Relaxed structures: amorphous Sb19Si18Te63

A learned potential made each cell by melting and quenching, and DFT then relaxed it at 0 K.

A cell of the glass, with its volume free (Sb18Si18Te62), relaxed in r2SCAN+rVV10:
98
Lattice="15.2636 0 0 0 15.2636 0 0 0 15.2636" pbc="T T T"
Te 6.955 4.348 0.216
Si 14.829 6.863 0.247
Te 5.564 8.393 0.314
Sb 8.188 7.04 0.533
Si 14.338 1.007 0.599
Te 11.08 5.476 1.22
Sb 7.898 13.664 1.153
Te 3.977 2.446 1.441
Te 0.007 4.647 1.387
Sb 3.727 6.591 1.537
Te 8.739 10.966 1.594
Te 12.097 1.358 1.736
Si 12.827 9.591 1.953
Te 1.239 13.168 2.02
Te 15.144 8.538 2.123
Te 8.361 2.158 2.169
Te 12.732 12.053 2.348
Sb 1.003 0.751 2.355
Sb 5.58 4.69 2.654
Te 5.223 12.395 3.051
Sb 6.288 9.234 3.333
Te 7.827 6.759 3.38
Te 11.319 8.53 3.684
Sb 10.374 11.194 3.9
Te 3.803 7.849 4.095
Te 14.507 1.926 4.209
Si 7.971 1.339 4.468
Sb 3.038 13.542 4.534
Te 9.278 14.41 4.464
Sb 0.329 5.664 4.771
Te 5.442 0.984 4.855
Te 1.961 10.979 5.038
Sb 6.897 12.879 5.346
Te 12.907 5.083 5.387
Sb 1.444 3.069 5.559
Te 7.727 10.217 5.718
Te 13.53 10.764 5.924
Te 8.508 3.286 6.01
Te 4.768 5.128 6.38
Si 0.325 12.002 6.633
Te 0.276 14.496 6.708
Te 11.99 1.193 6.915
Te 0.813 7.155 7.101
Si 5.295 0.213 7.289
Si 13.167 3.451 7.313
Te 4.273 13.166 7.311
Si 3.206 6.661 7.707
Te 4.067 8.999 7.697
Te 7.852 7.203 7.98
Te 11.827 7.982 8.004
Te 0.269 3.114 8.081
Si 12.476 10.404 8.163
Si 8.379 2.233 8.31
Te 10.465 11.925 8.267
Te 7.534 15.112 8.4
Te 3.696 1.655 8.617
Si 4.924 3.918 8.644
Si 10.642 1.981 8.932
Te 1.053 11.34 9.048
Sb 1.813 14.17 9.245
Te 11.749 4.236 9.26
Si 9.69 8.193 9.331
Te 6.78 11.071 9.53
Sb 12.992 14.314 9.538
Sb 5.897 8.358 9.739
Te 7.102 3.707 9.922
Si 9.17 10.455 9.871
Te 3.455 5.485 9.986
Si 13.967 10.729 9.987
Te 15.109 0.405 10.764
Te 10.863 0.376 10.879
Te 14.571 8.537 11.052
Te 10.377 6.962 11.42
Te 3.599 12.474 11.556
Te 13.025 12.309 11.661
Te 3.466 9.74 11.973
Te 9.828 10.889 12.29
Te 7.848 6.947 12.438
Sb 8.005 13.837 12.489
Te 4.457 1.042 12.722
Si 1.078 9.314 12.75
Te 1.444 2.982 13.043
Te 12.906 3.401 13.205
Sb 0.918 13.423 13.171
Te 7.464 9.825 13.315
Te 7.124 1.051 13.54
Te 4.823 5.103 13.717
Te 1.393 6.99 13.732
Si 3.685 2.899 14.269
Sb 12.47 6.751 14.338
Te 6.263 12.481 14.302
Te 0.486 10.936 14.535
Te 13.753 14.34 14.467
Te 9.936 14.367 14.489
Si 14.846 3.012 14.764
Te 11.86 9.392 14.913
Sb 10.826 2.961 15.085
Te 2.734 14.369 15.204

A cell of the glass, with its volume free (Sb20Si18Te64), relaxed in r2SCAN+rVV10:
102
Lattice="15.3473 0 0 0 15.3473 0 0 0 15.3473" pbc="T T T"
Si 9.311 1.502 0.055
Te 13.259 9.811 0.082
Te 1.96 14.992 0.343
Te 8.292 10.891 0.451
Sb 10.351 12.841 0.463
Sb 4.552 0.667 0.858
Te 14.038 13.717 0.908
Te 12.956 5.167 0.962
Te 8.969 3.7 1.25
Sb 6.722 6.932 1.362
Te 1.518 4.39 1.701
Te 8.867 14.996 1.675
Te 1.581 10.886 1.861
Sb 0.489 7.108 2.019
Si 1.962 13.352 2.249
Te 5.154 4.7 2.362
Te 5.006 8.9 2.385
Te 13.311 0.545 2.54
Sb 13.714 11.217 2.491
Te 4.514 13.17 2.771
Te 10.962 11.766 2.98
Te 9.004 7.518 3.056
Te 11.731 3.014 3.799
Te 12.883 8.328 3.936
Te 1.753 1.249 4.078
Te 2.057 7.759 4.203
Si 1.049 14.217 4.245
Te 7.829 11.553 4.322
Si 5.788 8.414 4.755
Si 7.994 9.068 4.782
Te 13.782 14.102 4.824
Te 7.759 2.912 5.046
Si 4.456 13.461 5.274
Te 10.15 14.865 5.289
Si 10.06 2.011 5.434
Te 14.729 5.063 5.366
Te 5.676 6.019 5.521
Sb 11.97 5.085 5.681
Te 5.288 0.396 5.898
Sb 15.009 7.879 5.889
Sb 8.441 5.561 5.993
Te 2.129 12.767 5.996
Sb 11.603 9.845 6.053
Si 6.023 11.886 6.09
Te 14.348 11.181 6.197
Te 2.806 3.985 6.418
Te 4.734 9.758 6.605
Sb 1.898 1.397 6.927
Te 8.958 8.627 7.034
Te 14.488 2.151 7.304
Si 13.622 15.155 7.363
Te 11.022 2.989 7.608
Te 12.686 8.18 8.062
Te 7.271 12.772 8.096
Sb 11.062 15.196 8.101
Si 5.922 14.883 8.212
Te 1.529 9.741 8.607
Te 11.148 12.302 8.616
Si 2.436 4.798 8.764
Te 8.16 5.264 8.875
Sb 14.179 10.63 8.967
Te 15.054 13.817 9.014
Te 6.056 3.559 9.115
Te 3.575 14.471 9.05
Te 7.583 1.153 9.211
Te 4.157 6.529 9.181
Te 0.22 5.961 9.26
Te 2.48 2.717 10.218
Te 4.847 10.763 10.638
Sb 1.873 7.85 10.671
Te 11.965 0.9 10.789
Sb 15.046 2.798 10.839
Te 10.761 9.334 10.923
Si 10.932 11.873 11.087
Si 13.757 14.611 11.135
Te 11.798 5.377 11.385
Te 7.094 7.387 11.457
Sb 3.318 12.997 11.515
Te 14.573 8.881 11.826
Te 5.219 14.937 12.042
Te 8.803 12.852 12.077
Te 13.015 12.553 12.435
Te 0.23 0.456 12.452
Si 8.95 8.788 12.562
Te 7.876 4.261 12.658
Te 0.379 4.753 12.985
Si 5.642 10.498 12.983
Te 8.151 1.471 13.166
Sb 13.54 6.716 13.231
Si 10.173 5.196 13.314
Si 7.955 10.804 13.312
Te 5.347 8.053 13.596
Te 3.895 2.348 13.946
Te 9.91 7.443 14.518
Sb 0.534 10.38 14.522
Te 4.252 11.889 14.567
Sb 6.108 14.102 14.593
Te 11.803 1.62 14.725
Te 1.833 7.881 14.964
Si 11.019 3.981 15.152
Sb 3.775 4.797 15.239
Sb 14.827 3.269 15.335

A cell of the glass, with its volume free (Sb18Si18Te62), relaxed in r2SCAN+rVV10:
98
Lattice="15.0499 0 0 0 15.0499 0 0 0 15.0499" pbc="T T T"
Te 14.297 10.569 0.079
Te 13.479 4.546 0.68
Sb 4.76 10.997 0.734
Te 7.747 5.956 1.012
Sb 11.213 2.4 1.268
Te 10.954 7.861 1.269
Te 6.707 2 1.603
Te 13.294 13.804 1.586
Te 5.791 13.475 1.715
Te 3.969 6.961 1.897
Te 9.4 0.081 1.996
Te 7.19 9.88 2.083
Si 6.371 7.539 2.394
Sb 13.016 9.653 2.46
Sb 13.601 1.346 2.711
Sb 3.638 2.755 2.744
Si 7.776 4.018 2.661
Te 14.63 7.343 2.742
Te 1.347 4.409 2.901
Te 2.322 0.28 3.126
Si 11.287 13.889 3.137
Te 3.116 10.818 3.257
Te 10.094 3.629 3.55
Si 3.196 8.399 3.855
Te 10.305 11.685 4.021
Te 14.794 11.799 4.38
Si 6.733 7.082 4.658
Si 1.009 7.971 4.696
Te 6.663 4.562 4.887
Te 12.167 0.291 5.008
Sb 14.137 4.26 5.244
Te 8.847 8.349 5.189
Te 6.459 11.82 5.239
Te 12.076 6.283 5.252
Si 3.016 0.562 5.525
Te 5.515 0.923 5.843
Sb 3.091 4.617 5.767
Te 4.669 7.895 5.899
Si 0.143 9.819 5.883
Si 8.78 12.57 5.918
Te 8.756 0.041 6.115
Sb 12.582 12.275 6.291
Te 2.767 13.332 6.541
Te 0.809 6.188 6.609
Te 1.579 2.309 6.693
Si 5.271 13.563 6.672
Te 12.896 9.458 6.895
Te 12.739 3.143 7.538
Si 11.486 5.336 7.516
Te 1.773 10.069 7.799
Te 8.991 5.34 7.983
Sb 9.22 8.241 8.007
Te 9.749 11.682 8.052
Te 14.468 13.715 8.102
Te 4.366 5.14 8.367
Te 6.593 8.679 8.947
Sb 8.284 14.462 8.922
Te 5.849 13.063 9.059
Si 0.44 11.699 9.246
Te 12.498 6.733 9.352
Te 6.881 1.82 9.763
Te 2.443 3.82 9.856
Te 10.631 2.656 10.033
Te 13.52 10.572 10.373
Te 14.996 1.346 10.588
Sb 12.537 14.912 10.665
Te 2.353 12.196 10.754
Te 7.282 5.221 10.908
Te 1.883 7.784 10.973
Si 7.45 7.796 11.155
Sb 12.232 4.656 11.333
Si 2.913 5.566 11.618
Te 9.663 8.88 11.604
Te 3.463 0.997 11.724
Te 9.456 14.072 11.785
Sb 8.671 1.799 11.937
Te 13.387 12.638 12.235
Si 5.17 5.557 12.332
Sb 1.236 14.26 12.429
Te 5.515 14.464 12.729
Te 13.308 7.578 12.839
Te 5.673 8.022 12.986
Sb 14.239 2.802 13.11
Te 10.21 5.244 13.248
Si 0.769 7.44 13.22
Te 6.749 11.303 13.22
Te 12.137 0.879 13.368
Te 5.886 3.626 13.76
Te 1.701 5.145 13.822
Sb 8.694 9.421 14.377
Sb 8.355 13.435 14.472
Si 12.047 6.296 14.659
Sb 3.501 2.044 14.923
Te 0.658 1.231 15.01
Te 1.54 9.116 14.966
Te 10.416 11.575 15.006
Te 2.372 12.954 14.954
Si 4.329 14.53 14.966

A cell of the glass, with its volume free (Sb20Si18Te64), relaxed in r2SCAN+rVV10:
102
Lattice="15.4095 0 0 0 15.4095 0 0 0 15.4095" pbc="T T T"
Te 7.591 1.153 0.002
Si 0.271 3.924 0.159
Te 3.27 14.712 0.475
Te 9.444 5.052 0.571
Sb 10.936 9.854 0.68
Sb 14.048 13.555 0.714
Te 13.119 7.841 0.888
Te 13.3 3.843 1.061
Si 2.443 5.938 1.4
Te 4.96 6.229 1.414
Te 8.348 8.848 1.576
Te 0.385 11.553 1.767
Te 1.9 3.536 2.073
Te 11.793 12.978 2.331
Te 6.712 13.195 2.324
Te 10.862 1.454 2.495
Te 0.016 0.177 2.552
Si 4.485 14.362 2.651
Sb 8.006 1.142 2.829
Te 1.601 7.725 2.972
Te 4.73 1.366 3.36
Si 0.912 13.412 3.373
Te 5.121 9.496 3.509
Sb 12.442 6.857 3.564
Te 7.626 3.881 3.773
Sb 15.123 5.541 4.129
Sb 10.999 3.551 4.334
Te 3.221 13.089 4.396
Te 12.632 9.524 4.493
Te 8.873 10.542 4.525
Sb 12.284 14.344 4.78
Te 9.462 14.676 4.995
Te 13.72 2.931 5.176
Sb 3.769 7.719 5.214
Te 9.932 6.655 5.547
Si 6.483 10.147 5.528
Te 15.145 12.851 5.579
Te 6.042 0.632 5.718
Si 10.509 9.059 5.806
Te 1.678 1.388 5.852
Si 6.619 3.12 5.996
Te 2.165 9.81 6.228
Te 5.908 12.406 6.405
Te 4.469 4.161 6.844
Te 0.809 5.802 6.773
Sb 10.664 2.233 6.887
Te 11.961 12.422 6.875
Sb 9.027 12.548 6.851
Si 0.61 14.799 6.964
Te 6.165 8.291 7.173
Te 12.635 4.171 7.607
Si 0.843 8.206 7.613
Te 8.282 3.557 7.833
Sb 3.637 1.523 7.928
Sb 13.782 8.904 7.972
Sb 9.017 6.994 8.34
Te 10.275 9.544 8.29
Te 8.399 15.054 8.422
Te 14.206 0.132 8.584
Te 2.333 13.906 8.626
Te 14.542 11.07 9.585
Sb 13.937 6.608 9.82
Te 11.231 5.729 9.903
Te 1.858 7.877 9.962
Sb 6.045 14.117 9.993
Si 0.891 0.05 10.081
Te 4.511 10.416 10.198
Te 2.101 2.26 10.267
Sb 5.307 6.678 10.59
Te 7.01 11.534 10.595
Te 10.678 2.039 10.656
Si 9.377 15.258 10.735
Te 7.763 8.09 10.959
Te 10.754 13.134 11.026
Sb 5.973 3.846 11.139
Si 0.254 9.473 11.164
Sb 13.132 0.253 11.802
Sb 8.542 5.026 11.849
Te 7.319 0.139 12.128
Te 13.865 8.043 12.239
Te 0.221 14.261 12.203
Te 14.167 2.862 12.314
Te 3.863 13.878 12.312
Si 3.672 11.295 12.431
Te 4.428 7.377 13.144
Te 10.021 2.999 13.217
Te 1.431 10.4 13.194
Te 10.468 8.802 13.44
Te 4.65 3.357 13.568
Si 11.004 13.183 13.572
Te 12.858 11.531 14.041
Te 0.686 1.97 14.068
Si 7.841 5.892 14.193
Te 7.762 8.472 14.198
Te 11.764 0.058 14.316
Si 5.514 5.502 14.48
Te 4.914 10.967 14.629
Si 5.037 13.493 14.558
Sb 11.939 5.661 14.701
Te 1.133 6.128 14.653
Te 8.868 12.311 14.666
Si 7.164 14.114 15.382

A cell of the glass, with its volume free (Sb18Si18Te62), relaxed in r2SCAN+rVV10:
98
Lattice="15.0334 0 0 0 15.0334 0 0 0 15.0334" pbc="T T T"
Si 3.848 0.509 0.059
Te 7.53 14.156 0.102
Te 10.236 8.462 0.353
Te 11.294 12.879 0.683
Sb 12.157 4.037 0.765
Sb 10.579 0.553 1.145
Sb 13.741 8.271 1.091
Si 8.346 4.74 1.508
Sb 7.518 7.252 1.467
Te 5.689 10.65 1.488
Sb 2.481 12.246 1.703
Si 3.913 8.816 1.769
Te 6.408 3.138 1.903
Te 0.753 6.568 2.087
Te 4.758 6.463 2.237
Te 11.597 6.874 2.41
Te 0.286 13.936 2.466
Te 4.23 0.046 2.589
Te 1.33 3.05 2.772
Te 8.349 14.671 2.787
Te 12.733 1.203 2.911
Te 13.678 10.378 3.061
Si 1.864 0.631 3.442
Te 9.315 10.352 3.38
Te 9.81 4.094 3.478
Te 2.695 9.777 3.792
Sb 8.497 7.571 4.21
Sb 7.524 2.779 4.481
Sb 0.605 7.801 4.629
Te 13.559 5.339 4.891
Sb 7.034 11.338 4.857
Te 6.065 8.714 5.024
Sb 11.711 10.004 5.03
Si 0.728 4.08 5.101
Te 11.553 1.539 5.407
Te 12.306 12.776 5.377
Te 6.347 5.212 5.534
Sb 9.969 14.298 5.674
Si 2.026 0.725 5.836
Te 2.36 5.879 5.822
Te 4.09 2.198 5.905
Te 4.511 13.177 6.02
Te 0.723 11.774 6.225
Te 0.203 2.216 6.748
Si 2.179 13.644 6.973
Te 7.862 11.728 7.62
Te 7.141 0.511 7.663
Si 7.254 4.741 7.841
Te 9.407 7.819 7.778
Te 13.706 8.98 7.77
Te 13.526 6.227 7.879
Te 9.767 5.101 7.969
Sb 9.835 1.046 8.102
Si 5.384 12.012 8.098
Sb 1.779 9.66 8.191
Te 4.653 9.647 8.386
Te 3.942 2.744 8.692
Si 6.493 2.69 8.706
Te 11.748 11.08 8.729
Te 13.324 14.801 8.707
Te 6.002 6.301 9.396
Si 2.318 13.47 9.384
Sb 10.687 13.847 9.676
Te 2.265 7.26 10.025
Te 4.758 13.46 10.096
Te 1.149 11.416 10.267
Te 8.783 8.513 10.447
Sb 14.711 6.576 10.536
Te 12.515 3.451 10.703
Te 0.256 3.844 10.823
Si 10.766 10.071 10.786
Te 1.572 0.322 10.93
Te 7.689 2.838 10.943
Si 14.138 14.832 11.041
Te 8.066 13.132 11.072
Si 6.039 4.718 11.38
Te 3.928 3.442 11.946
Te 10.573 0.364 12.238
Si 12.89 1.449 12.187
Te 12.646 9.111 12.186
Si 9.751 11.654 12.172
Te 13.766 12.816 12.537
Te 4.225 9.493 12.725
Sb 10.941 6.954 13.022
Si 11.345 13.099 13.219
Te 6.544 6.123 13.394
Te 8.355 10.083 13.544
Te 6.011 1.117 13.895
Te 13.357 5.83 13.94
Te 2.024 6.593 13.86
Sb 5.562 11.685 13.85
Te 3.033 13.365 14.06
Te 9.645 4.103 14.415
Te 13.475 1.665 14.618
Sb 4.201 4.833 14.608
Te 2.058 2.15 14.668
Si 2.819 8.852 14.699
Te 0.877 10.47 14.998

A cell of the glass, with its volume free (Sb20Si18Te64), relaxed in r2SCAN+rVV10:
102
Lattice="15.2464 0 0 0 15.2464 0 0 0 15.2464" pbc="T T T"
Sb 0.242 5.916 0.043
Sb 9.707 14.906 0.136
Si 6.547 8.121 0.618
Te 4.21 8.871 0.703
Te 13.009 6.68 1.127
Te 2.721 12.266 1.353
Te 6.879 5.763 1.506
Te 7.155 11.709 1.895
Si 10.055 8.602 1.972
Si 2.61 0.829 2.066
Te 8.77 2.434 2.103
Si 7.823 9.313 2.141
Te 0.974 2.759 2.358
Te 12.738 1.563 2.706
Te 11.685 10.318 2.809
Te 9.999 13.793 2.804
Si 1.834 13.998 2.917
Sb 11.621 4.216 2.969
Sb 4.47 10.851 3.141
Si 10.383 0.96 3.281
Te 14.566 13.704 3.346
Te 4.568 1.73 3.408
Sb 6.711 15.059 3.38
Te 3.358 6.6 3.588
Te 0.096 9.423 3.636
Si 5.943 6.544 3.728
Te 9.969 6.872 3.843
Te 14.096 5.149 4.101
Te 6.792 8.87 4.437
Si 14.914 11.649 4.797
Sb 2.6 9.155 4.938
Si 2.805 13.864 5.026
Sb 5.251 13.04 5.094
Te 1.663 2.715 5.298
Te 6.702 4.721 5.295
Sb 10.894 9.169 5.335
Si 10.008 1.364 5.525
Te 10.843 3.752 5.781
Te 8.617 11.751 5.908
Te 7.535 0.919 5.984
Sb 14.026 3.013 5.958
Te 12.985 7.536 6.302
Te 1.686 11.932 6.305
Si 2.134 0.442 6.392
Sb 3.539 5.442 6.425
Te 12.909 11.693 6.414
Te 0.955 6.664 6.909
Te 11.249 15.089 7.12
Te 4.865 7.897 7.316
Te 0.077 0.024 7.821
Te 4.13 1.001 7.843
Te 9.196 7.684 7.871
Sb 8.827 13.796 7.89
Sb 6.929 5.9 8.017
Te 13.724 9.616 8.041
Sb 7.784 10.147 8.134
Te 14.885 4.554 8.204
Te 4.542 12.107 8.545
Te 8.985 3.508 8.779
Si 3.696 14.339 9.429
Te 3.497 4.726 9.477
Sb 2.627 7.379 9.65
Te 9.659 11.544 9.71
Si 1.324 14.187 9.758
Te 6.91 1.937 10.041
Te 0.573 11.763 9.971
Te 12.9 2.607 10.4
Te 12.494 13.83 10.471
Te 15.188 7.463 10.872
Si 9.243 4.674 10.991
Te 11.205 6.297 10.966
Sb 5.432 10.959 11.036
Te 7.124 13.293 11.198
Te 7.162 6.104 11.279
Te 2.108 2.277 11.425
Te 4.965 15.117 11.541
Si 13.921 12.144 11.691
Sb 5.568 3.821 11.895
Te 9.694 0.662 11.984
Te 12.626 10.004 12.011
Te 0.772 15.13 12.014
Si 12.542 4.466 12.062
Te 3.958 8.008 12.174
Sb 12.506 0.65 12.431
Te 15.027 5.205 12.506
Sb 1.852 9.821 12.472
Si 9.358 3.054 12.749
Te 3.711 11.996 12.984
Te 7.909 8.813 13.848
Si 2.297 2.688 13.957
Te 7.303 3.263 14.138
Te 14.652 12.646 14.062
Te 11.421 3.592 14.167
Te 10.074 12.29 14.233
Te 3.407 4.849 14.325
Sb 7.269 12.039 14.252
Sb 13.367 10.15 14.737
Te 15.134 2.749 14.819
Te 3.162 0.458 14.89
Te 10.49 7.682 14.887
Te 0.709 8.868 14.967
Te 6.912 14.822 15.091
